Relaxed point defects in SnSi3Cd8O16 (C222)

Each is one defect in a periodic cell, named by the atoms that it adds and removes. Nearby atoms may have rearranged, and its site needn't be the most stable one. Unless it was free, the lattice is the bulk crystal's, which may come from another functional.

Si in place of one O atom (Cd16O31Si7Sn2, charge +4), loosely relaxed in r2SCAN:
56
Lattice="5.9325 5.0025 -6.1547 5.9325 -5.0025 -6.1547 -5.9325 5.0025 -6.1547" pbc="T T T"
O 3.718 6.513 -16.008
O 8.068 3.009 -15.747
Cd 5.859 3.277 -15.428
O 3.801 3.63 -14.688
Cd 2.936 5.686 -13.865
Si 3.055 2.516 -13.744
O 6.811 3.721 -13.38
O 3.981 1.495 -12.83
O 2.138 3.465 -12.752
Cd 0.064 6.725 -12.305
Cd 6.072 1.77 -12.229
O 8.259 1.641 -11.976
O 2.119 6.351 -11.776
O 0.755 1.124 -11.184
Cd 2.875 0.646 -10.983
O 5.087 3.676 -11.042
Cd 3 4.367 -10.893
Si 2.995 7.395 -10.86
Cd 8.656 -0.43 -10.625
O 6.41 -0.233 -10.65
O 4.107 6.371 -10.199
O -0.6 6.112 -10.135
O 1.077 3.769 -9.712
O 4.54 1.341 -9.424
Si 5.773 0.165 -9.195
Cd -0.127 1.65 -9.172
Cd 6.159 3.21 -9.211
Si -0.092 4.922 -9.214
O 2.093 1.153 -8.698
O -1.154 3.97 -8.503
O 5.137 -1.117 -8.439
O 6.808 1.048 -8.32
O 3.268 3.512 -8.273
Si 3.463 1.838 -8.216
Si 1.619 3.738 -8.008
O 1.044 5.408 -8.012
Cd 2.992 6.473 -8.038
Cd -3.091 4.391 -7.741
Cd 3.004 -0.808 -7.559
O 5.02 -3.731 -7.423
O 6.758 3.69 -7.184
O -0.974 1.238 -7.134
O 3.95 1.28 -6.796
Cd 6.004 -1.91 -6.293
Cd -0.17 3.23 -6.183
Sn 5.632 4.936 -6.172
Sn 0.072 0.029 -5.999
O -2.314 3.652 -5.559
O 4.095 -1.359 -5.532
O 1.103 1.455 -5.113
O 4.642 3.673 -5.076
Si 3.079 -2.374 -4.722
Cd 3.144 0.82 -4.55
O 2.13 -1.275 -3.955
Cd 0.146 1.931 -3.14
O 2.191 1.482 -2.382

Si in place of one O atom (Cd16O31Si7Sn2, charge -2), loosely relaxed in r2SCAN:
56
Lattice="5.9325 5.0025 -6.1547 5.9325 -5.0025 -6.1547 -5.9325 5.0025 -6.1547" pbc="T T T"
O 3.392 6.632 -15.82
Cd 5.997 3.007 -15.52
O 3.965 3.531 -14.938
Si 3.104 2.546 -13.957
Cd 2.751 5.688 -13.841
O 6.826 3.611 -13.459
O 3.993 1.48 -13.085
O 2.281 3.64 -13.061
Cd 5.999 1.775 -12.333
Sn 0.367 0.126 -12.231
O 8.09 1.392 -11.835
O 2.077 6.502 -11.73
O -0.867 8.79 -11.347
O 5.082 3.744 -11.233
Cd 3.065 0.84 -10.956
Si 8.712 2.561 -10.871
Cd 3.103 4.456 -10.921
Cd 8.97 -0.582 -10.73
Si 1.104 2.392 -10.693
O 5.137 0.935 -10.326
O -0.751 5.882 -10.19
O 6.892 -1.041 -10.076
O 3.92 6.453 -10.007
O 2.145 -1.506 -9.869
O 1.176 4.017 -9.948
Si 5.9 -0.042 -9.276
Cd 5.786 3.067 -9.179
Cd -0.395 1.505 -9.06
Si 0.074 4.949 -9.148
O 3.634 3.193 -8.593
O 4.926 -1.07 -8.441
O -0.835 3.918 -8.282
O 6.589 0.978 -8.219
O 0.935 5.968 -8.235
Cd 2.894 -0.664 -7.826
O 1.68 1.29 -7.757
Cd -2.917 4.337 -7.778
Cd 2.992 5.486 -7.75
Si 2.849 2.389 -7.407
O 6.936 3.664 -7.361
O -1.149 1.2 -7.039
O 3.862 1.41 -6.575
O 2.153 3.613 -6.554
Cd 5.71 -1.86 -6.51
Sn 0.179 0.031 -6.185
Cd 5.931 1.868 -6.165
Cd 0.022 3.239 -6.112
O 3.704 -1.441 -5.629
O -2.084 3.602 -5.62
O 0.981 1.373 -5.035
Si -2.917 2.525 -4.694
Cd 3.05 0.646 -4.569
O 1.787 -1.339 -4.032
Cd 0.062 1.827 -3.089
O 2.201 1.467 -2.506
O -0.906 0.983 -1.272

Si in place of one Cd atom (Cd15O32Si7Sn2, charge +2), loosely relaxed in r2SCAN:
56
Lattice="5.9325 5.0025 -6.1547 5.9325 -5.0025 -6.1547 -5.9325 5.0025 -6.1547" pbc="T T T"
O 3.831 6.585 -16.025
Cd 5.924 3.094 -15.37
O 3.842 3.449 -14.559
Cd 2.793 5.61 -13.888
Si 2.957 2.425 -13.649
O 6.816 3.853 -13.407
O 3.908 1.354 -12.656
O 2.066 3.451 -12.74
Cd 6.132 1.897 -12.5
Cd -0.007 6.856 -12.27
Sn 0.316 0.044 -12.241
Sn 5.833 5.067 -12.228
O 8.13 1.433 -11.827
O 2.102 6.479 -11.805
Si 3.426 0.4 -11.355
O 4.957 3.609 -11.257
O 1.857 0.785 -11.193
O -0.835 8.952 -11.111
Si 2.964 7.464 -10.813
Cd 8.878 -0.574 -10.723
Cd 2.89 4.256 -10.689
O 6.658 -0.894 -10.325
O 4.506 0.747 -10.171
O 0.754 3.923 -10.202
O -0.883 6.049 -10.136
O 4.025 6.438 -10.105
O 2.125 -1.675 -9.753
Si 5.73 -0.041 -9.3
Cd 5.82 3.11 -9.231
Si 0.003 5.013 -9.225
Cd -0.088 1.961 -9.115
O 3.73 3.56 -8.615
O 6.601 1.061 -8.482
O 5.013 -1.089 -8.292
O 0.985 5.959 -8.328
O 1.83 1.557 -8.249
O -0.876 4.081 -8.185
Cd -3.016 4.138 -8.107
Cd 2.89 -0.521 -7.897
Cd 3.101 5.679 -7.716
Si 2.914 2.567 -7.57
O 6.89 3.656 -7.288
O 5.189 -3.654 -7.064
O -1.138 1.371 -7.1
O 3.898 1.515 -6.772
O 2.209 3.661 -6.573
Cd 5.843 -1.568 -6.196
Cd 0.061 3.241 -6.192
O 3.778 -1.352 -5.621
O -2.251 3.782 -5.568
O 0.975 1.317 -5.022
Si 2.953 -2.455 -4.739
Cd 3.032 0.694 -4.746
O 1.942 -1.481 -3.886
Cd 0.086 1.935 -3.026
O 2.105 1.332 -2.194

Sn in place of one O atom (Cd16O31Si6Sn3, charge +2), loosely relaxed in r2SCAN:
56
Lattice="5.9325 5.0025 -6.1547 5.9325 -5.0025 -6.1547 -5.9325 5.0025 -6.1547" pbc="T T T"
O 3.811 6.452 -16.217
Cd 5.889 3.012 -15.464
O 3.784 3.532 -14.59
Si 2.99 2.308 -13.861
Cd 2.812 5.435 -13.665
O 6.795 3.701 -13.523
O 3.954 1.302 -12.993
O 1.899 3.058 -12.833
Cd 6.019 1.723 -12.509
Sn 5.888 4.903 -12.291
Sn 0.204 0.163 -12.061
O 8.029 1.452 -11.864
O 2.046 6.399 -11.617
O 4.893 3.665 -11.189
O -0.945 8.778 -11.221
Cd 3.678 0.299 -10.885
Si 8.826 2.515 -10.917
Sn 1.881 2.18 -10.818
Si 2.937 7.525 -10.829
Cd 8.901 -0.63 -10.703
Cd 3.098 4.687 -10.466
O 0.78 3.9 -10.44
O -0.851 5.982 -10.258
O 5.557 1.12 -10.223
O 2.056 -1.328 -10.054
O 6.922 -1.151 -9.982
O 3.871 6.633 -9.81
Si 0.024 4.947 -9.353
Si 6.022 -0.051 -9.193
Cd 5.869 3.135 -9.159
Cd -0.407 1.871 -8.955
O 4.772 -0.933 -8.627
O 1.722 1.717 -8.468
O 3.731 3.577 -8.538
O 1.032 5.905 -8.511
O -0.828 3.984 -8.351
Cd 2.803 -0.489 -7.872
O 6.694 0.675 -7.904
Cd -2.982 4.183 -7.864
Si 2.824 2.608 -7.571
Cd 3.053 5.748 -7.618
O 5.125 -3.681 -7.203
O 6.826 3.777 -7.186
O -1.181 1.191 -7.047
O 3.693 1.448 -6.818
Cd 5.619 -1.504 -6.564
O 2.079 3.666 -6.584
Cd 5.846 1.895 -6.146
Cd 0.054 3.168 -6.056
O 3.669 -1.361 -5.682
O -2.072 3.409 -5.73
O 0.938 1.232 -5.12
Cd 2.996 0.64 -4.657
O 2.012 -1.548 -3.757
Cd 0.089 1.807 -3.069
O 2.211 1.29 -2.555

Sn in place of one O atom (Cd16O31Si6Sn3, charge +4), loosely relaxed in r2SCAN:
56
Lattice="5.9325 5.0025 -6.1547 5.9325 -5.0025 -6.1547 -5.9325 5.0025 -6.1547" pbc="T T T"
O 3.701 6.512 -15.971
O 8.052 2.98 -15.713
Cd 5.844 3.21 -15.434
O 3.809 3.643 -14.669
Cd 8.858 1.514 -14.146
Cd 2.929 5.711 -13.827
Si 3.022 2.54 -13.739
O 6.83 3.825 -13.43
O 3.929 1.504 -12.831
O 2.122 3.497 -12.744
Cd 6.019 1.869 -12.304
Cd 0.048 6.699 -12.293
O 8.156 1.647 -11.882
O 2.073 6.311 -11.752
O 0.666 1.112 -11.219
O 5.1 3.704 -11.114
Cd 2.776 0.701 -11.05
Si 2.923 7.389 -10.861
Cd 3.001 4.341 -10.82
O 6.488 -0.536 -10.585
Cd 8.701 -0.467 -10.539
O 4.153 6.438 -10.324
O -0.672 6.03 -10.121
O 1.111 3.855 -9.685
O 4.578 1.129 -9.619
Si 5.822 0.041 -9.213
Cd -0.137 1.764 -9.238
Cd 6.141 3.202 -9.245
Si -0.027 4.946 -9.12
O 2.129 1.394 -8.721
O 3.777 3.443 -8.483
O 5.147 -1.162 -8.363
O 6.814 1.027 -8.403
Si 3.662 1.796 -8.394
O -1.032 3.958 -8.31
O 0.916 5.685 -7.969
Cd -3.09 4.403 -7.81
Sn 1.855 3.621 -7.584
Cd 3.016 -0.768 -7.526
O 4.946 -3.764 -7.445
O -0.949 1.329 -7.177
O 6.771 3.665 -7.199
O 4.023 1.215 -6.935
Cd 5.985 -1.916 -6.264
Sn 5.597 4.885 -6.227
Cd -0.451 3.259 -6.056
Sn 0.054 0.091 -6.036
O -2.529 3.688 -5.582
O 4.051 -1.396 -5.519
O 1.142 1.475 -5.168
O 4.637 3.616 -5.105
Si 3.039 -2.384 -4.677
Cd 3.141 0.81 -4.558
O 2.159 -1.254 -3.865
Cd 0.136 1.916 -3.152
O 2.158 1.513 -2.383

Sn in place of one O atom (Cd16O31Si6Sn3, charge +6), loosely relaxed in r2SCAN:
56
Lattice="5.9325 5.0025 -6.1547 5.9325 -5.0025 -6.1547 -5.9325 5.0025 -6.1547" pbc="T T T"
Cd 6.161 3.141 -15.335
O 3.978 3.445 -14.522
Si 2.904 2.532 -13.647
Cd 3.235 5.522 -13.595
O 7.017 3.726 -13.358
O 2.081 3.757 -12.862
O 3.613 1.437 -12.61
Cd 5.729 1.938 -12.576
Sn 11.731 0.082 -12.25
Cd 0.164 6.923 -12.196
O 2.428 7.05 -12.143
O 7.882 1.507 -11.841
O 4.906 3.797 -11.369
O 0.821 1.454 -11.262
O -0.734 8.686 -11.072
Cd 2.834 4.315 -10.683
Cd 2.835 0.96 -10.591
O 0.745 4.033 -10.186
O -0.907 6.125 -10.232
O 2.281 -1.272 -10.012
O 7.044 -0.903 -10.043
O 5.351 0.974 -9.983
O 9.587 1.272 -10.033
Sn 7.409 1.051 -9.904
O 7.863 3.072 -9.864
O 3.685 6.32 -9.911
Si 5.399 -0.69 -9.815
Cd -0.041 1.959 -9.314
Cd 5.682 3.647 -9.325
Si -0.146 5.05 -9.272
O 3.658 3.567 -8.635
O 2.08 1.429 -8.496
O 5.051 -1.263 -8.382
O -1.103 4.054 -8.362
O 0.735 5.979 -8.246
Cd 3.053 -0.621 -7.791
Cd -3.133 4.461 -7.794
Cd 2.788 5.546 -7.745
Si 3.05 2.437 -7.62
O 6.678 3.89 -7.408
O -0.754 1.397 -7.296
O 4.692 -3.663 -7.079
O 4.092 1.42 -6.853
Cd 0.128 3.34 -6.59
O 2.262 3.364 -6.489
Cd 5.935 -1.668 -6.202
Sn 0.136 0.068 -6.172
O 3.836 -1.325 -5.581
Si 3.053 -2.507 -4.896
O -1.34 3.569 -4.896
Cd 3.086 0.628 -4.781
O 1.02 1.13 -4.804
Si -2.769 2.593 -4.624
Cd 3.165 3.378 -4.381
Cd -0.112 1.581 -2.887
O 2.018 1.572 -2.311

Sn in place of one O atom (Cd16O31Si6Sn3, charge +3, atomic moments summing to 0.8 μB), loosely relaxed in r2SCAN:
56
Lattice="5.9325 5.0025 -6.1547 5.9325 -5.0025 -6.1547 -5.9325 5.0025 -6.1547" pbc="T T T"
O 3.95 6.446 -16.325
Cd 5.877 3.014 -15.437
O 3.754 3.515 -14.597
Si 2.976 2.305 -13.832
Cd 2.789 5.416 -13.647
O 6.803 3.719 -13.522
O 3.936 1.307 -12.945
O 1.924 3.086 -12.766
Cd 6.026 1.716 -12.486
Sn 5.883 4.888 -12.271
Sn 0.163 0.089 -12.132
O 8.048 1.449 -11.852
O 2.034 6.388 -11.616
O 4.886 3.634 -11.188
O -0.941 8.764 -11.206
Cd 3.614 0.282 -10.922
Sn 1.75 2.172 -10.815
Si 2.921 7.521 -10.836
Cd 8.899 -0.62 -10.707
Cd 3.11 4.681 -10.474
O 0.839 3.947 -10.41
O 5.461 1.114 -10.217
O -0.868 5.971 -10.245
O 2.032 -1.291 -10.113
O 6.902 -1.126 -10.03
O 3.828 6.642 -9.775
Si 0.033 4.969 -9.327
Si 5.985 -0.058 -9.215
Cd 5.908 3.115 -9.182
Cd -0.42 1.872 -8.867
O 4.767 -0.979 -8.639
O 1.791 1.781 -8.614
O 3.788 3.621 -8.545
O 1.008 5.956 -8.484
O -0.797 3.988 -8.325
Cd 2.813 -0.501 -7.862
O 6.672 0.651 -7.92
Cd -2.955 4.168 -7.866
Si 2.866 2.635 -7.612
Cd 3.053 5.786 -7.629
O 5.157 -3.641 -7.165
O 6.852 3.728 -7.194
O -1.206 1.162 -7.017
O 3.686 1.444 -6.857
Cd 5.631 -1.432 -6.574
O 2.09 3.658 -6.618
Cd 5.833 1.856 -6.133
Cd 0.075 3.184 -6.032
O 3.679 -1.334 -5.7
O -2.06 3.378 -5.731
O 0.934 1.221 -5.106
Si 2.955 -2.493 -4.78
Cd 2.982 0.643 -4.634
O 2.076 -1.601 -3.724
Cd 0.067 1.831 -3.077
O 2.166 1.279 -2.493

Sn in place of one O atom (Cd16O31Si6Sn3, charge +5, atomic moments summing to 0.8 μB), loosely relaxed in r2SCAN:
56
Lattice="5.9325 5.0025 -6.1547 5.9325 -5.0025 -6.1547 -5.9325 5.0025 -6.1547" pbc="T T T"
O 3.838 6.385 -16.281
Cd 6.111 3.117 -15.314
O 3.951 3.464 -14.54
Si 2.915 2.521 -13.654
Cd 3.164 5.535 -13.583
O 7.01 3.687 -13.353
O 2.09 3.701 -12.817
O 3.648 1.415 -12.655
Cd 5.769 1.876 -12.475
Sn 11.734 0.081 -12.233
Cd 0.142 6.912 -12.202
O 2.376 7.013 -12.076
O 7.847 1.467 -11.688
O 0.868 1.444 -11.284
O 4.905 3.795 -11.349
O -0.764 8.676 -11.078
Cd 2.839 4.327 -10.666
Cd 2.874 0.967 -10.607
O 6.985 -0.886 -10.223
O 0.747 4.032 -10.178
O -0.913 6.105 -10.204
O 2.238 -1.275 -9.98
O 5.305 0.997 -10.048
Si 5.39 -0.654 -9.892
O 7.946 3.207 -9.873
O 3.672 6.334 -9.872
Sn 7.444 1.071 -9.65
Cd -0.036 1.957 -9.318
Cd 5.725 3.638 -9.325
Si -0.131 5.042 -9.243
O 3.688 3.552 -8.65
O 2.077 1.427 -8.503
O 5.079 -1.227 -8.44
O -1.07 4.051 -8.318
O 0.756 5.978 -8.23
Cd 3.054 -0.64 -7.817
Cd -3.126 4.453 -7.829
Cd 2.793 5.54 -7.68
Si 3.057 2.432 -7.64
O 6.688 3.881 -7.385
O -0.791 1.366 -7.29
O 4.73 -3.682 -7.123
O 4.082 1.413 -6.855
Cd 0.135 3.286 -6.547
O 2.273 3.383 -6.535
Cd 5.919 -1.681 -6.209
Sn 0.125 0.039 -6.188
O 3.792 -1.334 -5.684
Si 3.044 -2.489 -4.884
O 1.012 1.158 -4.863
O -1.414 3.58 -4.925
Cd 3.08 0.616 -4.776
Si -2.807 2.593 -4.589
Cd 3.115 3.437 -4.4
Cd -0.1 1.617 -2.925
O 2.026 1.574 -2.334

Sn in place of one Cd atom (Cd15O32Si6Sn3, charge +2), loosely relaxed in r2SCAN:
56
Lattice="5.9325 5.0025 -6.1547 5.9325 -5.0025 -6.1547 -5.9325 5.0025 -6.1547" pbc="T T T"
Sn 5.955 4.97 -18.342
O 7.682 3.357 -16.314
O 3.85 6.476 -16.15
Sn 5.939 2.934 -15.387
O 4.19 3.353 -14.461
Cd 2.953 5.599 -13.945
Si 3.035 2.4 -13.728
O 6.862 3.816 -13.736
O 2.16 3.53 -12.933
O 3.771 1.282 -12.784
Sn 5.917 4.97 -12.436
Cd 0.036 3.206 -12.328
Cd 5.861 1.661 -12.2
O 8.003 1.601 -11.831
O 2.165 6.283 -11.834
O 5.036 3.66 -11.299
O 0.995 1.308 -11.169
Cd 8.8 -0.505 -10.872
Si 2.901 7.403 -10.892
O -0.927 8.821 -10.88
Cd 2.974 4.273 -10.752
Cd 2.982 0.595 -10.673
O 6.805 -1.033 -10.196
O 0.861 4.046 -10.197
O 5.031 0.984 -10.133
O -0.81 6.158 -10.147
O 3.767 6.501 -9.83
Si 5.933 -0.036 -9.232
Cd 0.002 1.975 -9.233
Cd 5.933 3.08 -9.232
Si 0.002 5.023 -9.233
O 3.84 3.568 -8.605
O 2.085 1.475 -8.467
O 5.063 -1.033 -8.268
O 6.836 0.984 -8.332
O -0.86 4.048 -8.272
O 0.815 6.156 -8.32
Cd 2.956 5.737 -7.762
Cd -2.972 4.275 -7.711
Cd 3.065 -0.506 -7.593
Si 2.969 2.578 -7.623
O -0.993 1.308 -7.297
O 5.02 -3.765 -7.181
O 6.833 3.658 -7.166
O 2.083 3.671 -6.748
O 3.866 1.601 -6.633
Cd 6.009 1.661 -6.266
Cd -0.032 3.207 -6.139
O 3.852 -1.333 -5.561
O -2.156 3.528 -5.534
O 0.918 1.238 -5.131
Si 2.966 -2.424 -4.686
Cd 2.98 0.733 -4.549
O 2.095 -1.434 -3.704
Cd 0.002 1.882 -3.079
O 2.171 1.5 -2.483

Cd in place of one Sn atom (Cd33O64Si12Sn3, charge -2), relaxed in r2SCAN:
112
Lattice="0 10.0049 -6.1547 0 10.0049 6.1547 11.8649 0 0" pbc="T T T"
O 10.837 8.561 -4.967
O 1.025 11.446 -4.967
Cd 8.917 9.35 -4.596
Cd 2.947 10.661 -4.596
O 6.832 9.015 -4.025
O 5.031 10.995 -4.024
O 3.927 6.449 -3.774
O 7.938 13.562 -3.774
O 2.159 8.515 -3.687
O 9.705 11.496 -3.687
Si 0.022 5.003 -3.076
Cd 5.977 6.953 -3.07
Cd 0.015 8.096 -3.101
Si 5.932 10.005 -3.087
Cd 11.849 11.915 -3.101
Cd 5.887 13.057 -3.07
O 8.044 6.493 -2.378
O 3.821 13.519 -2.378
O 0.894 6.043 -2.164
O 9.84 8.565 -2.242
O 2.025 11.447 -2.244
O 10.972 13.967 -2.164
O 11.012 4.045 -2.102
O 5.074 8.989 -2.141
O 6.791 11.021 -2.142
O 0.853 15.966 -2.102
Cd 8.967 4.323 -1.551
Cd 2.946 5.65 -1.599
Cd 2.991 9.361 -1.59
Cd 8.872 10.651 -1.589
Cd 8.918 14.361 -1.599
Cd 2.898 15.687 -1.551
Si 3.005 2.512 -1.497
Si 8.859 17.5 -1.497
Si 8.913 7.505 -1.413
Si 2.951 12.506 -1.414
O 6.924 3.71 -1.081
O 4.987 6.283 -1.097
O 0.963 8.7 -1.076
O 10.9 11.311 -1.076
O 6.878 13.726 -1.097
O 4.942 16.3 -1.081
O 3.858 1.448 -0.576
O 2.117 3.569 -0.609
O 9.748 16.442 -0.609
O 8.006 18.563 -0.575
O 9.746 6.421 -0.497
O 8.013 8.544 -0.507
O 3.852 11.466 -0.509
O 2.119 13.589 -0.497
Cd 11.862 0 0.001
Cd 5.932 1.738 0.001
Cd 0 3.124 0.001
Sn 5.932 4.985 0.001
Cd 0 6.75 0.001
Cd 5.932 8.243 0.001
Sn 11.864 10.005 0.002
Cd 5.932 11.767 0.001
Cd 0 13.261 0.001
Sn 5.933 15.024 0.002
Cd 0 16.885 0.001
Cd 5.931 18.272 0.001
O 2.118 6.422 0.501
O 3.852 8.545 0.51
O 8.013 11.466 0.511
O 9.746 13.59 0.5
O 8.007 1.448 0.578
O 9.748 3.569 0.611
O 2.117 16.442 0.612
O 3.857 18.563 0.577
O 4.941 3.709 1.084
O 6.878 6.284 1.1
O 10.901 8.699 1.079
O 0.964 11.311 1.078
O 4.987 13.726 1.1
O 6.924 16.3 1.084
Si 2.951 7.505 1.416
Si 8.913 12.506 1.416
Si 8.859 2.511 1.499
Si 3.005 17.5 1.499
Cd 2.898 4.324 1.553
Cd 8.918 5.65 1.601
Cd 8.872 9.36 1.592
Cd 2.992 10.65 1.591
Cd 2.947 14.361 1.601
Cd 8.967 15.687 1.553
O 0.853 4.044 2.104
O 6.791 8.989 2.144
O 5.073 11.021 2.143
O 11.012 15.966 2.104
O 10.972 6.043 2.167
O 2.026 8.565 2.247
O 9.84 11.446 2.245
O 0.893 13.968 2.166
O 3.822 6.492 2.38
O 8.044 13.519 2.381
Si 11.843 5.002 3.078
Cd 5.887 6.953 3.072
Cd 11.849 8.095 3.104
Si 5.931 10.005 3.089
Cd 0.016 11.915 3.103
Cd 5.977 13.057 3.073
O 9.705 8.515 3.69
O 2.159 11.497 3.689
O 7.938 6.448 3.776
O 3.927 13.563 3.776
O 5.031 9.015 4.026
O 6.832 10.995 4.026
Cd 2.946 9.35 4.597
Cd 8.917 10.662 4.597
O 1.025 8.562 4.97
O 10.838 11.448 4.968
